Relaxed surfaces of Cd3Cl4O2H2 (R-3m)

Miller indices refer to the conventional cell with roughly a = 3.7 Å, c = 47.2 Å. A slab's termination, or an adsorbate's site, needn't be the most stable one. Unless it was free, the lattice is the bulk crystal's, which may come from another functional.

A (0001) slab (3 Cd, 4 Cl, 2 H and 2 O atoms), relaxed in r2SCAN+rVV10 with the first 4 atoms held:
11
Lattice="3.7012 0 0 -1.8506 3.2053 0 0 0 29.1251" pbc="T T F"
H 0 0 12.081
O 0 0 13.038
Cd 1.851 1.068 14.051
Cl 0 2.137 15.531
Cl 0 0 7.163
Cd 0 2.137 8.672
Cl 1.851 1.068 10.182
Cl 1.851 1.068 18.556
Cd 0 2.137 20.049
O 0 0 21.069
H 0 0 22.031

A (0001) slab (3 Cd, 4 Cl, 2 H and 2 O atoms), relaxed in r2SCAN+rVV10:
11
Lattice="3.7012 0 0 -1.8506 3.2053 0 0 0 28.0707" pbc="T T F"
Cl 0 0 7.167
Cd 1.851 1.068 8.663
O 0 2.137 9.678
H 0 2.137 10.64
Cl 1.851 1.068 12.524
Cd 0 0 14.035
Cl 0 2.137 15.547
H 1.851 1.068 17.431
O 1.851 1.068 18.393
Cd 0 2.137 19.407
Cl 0 0 20.904

A (0001) slab (6 Cd, 8 Cl, 4 H and 4 O atoms), relaxed in r2SCAN+rVV10 with the first 12 atoms held:
22
Lattice="3.7012 0 0 -1.8506 3.2053 0 0 0 44.7163" pbc="T T F"
Cd 0 0 14.035
Cl 0 2.137 15.531
H 1.851 1.068 17.431
O 1.851 1.068 18.388
Cd 0 2.137 19.401
Cl 0 0 20.881
Cl 0 2.137 23.836
Cd 0 0 25.315
O 1.851 1.068 26.328
H 1.851 1.068 27.285
Cl 0 0 29.186
Cd 0 2.137 30.681
Cl 0 0 7.167
Cd 1.851 1.068 8.663
O 0 2.137 9.678
H 0 2.137 10.64
Cl 1.851 1.068 12.524
Cl 1.851 1.068 32.193
H 0 0 34.076
O 0 0 35.038
Cd 1.851 1.068 36.053
Cl 0 2.137 37.549
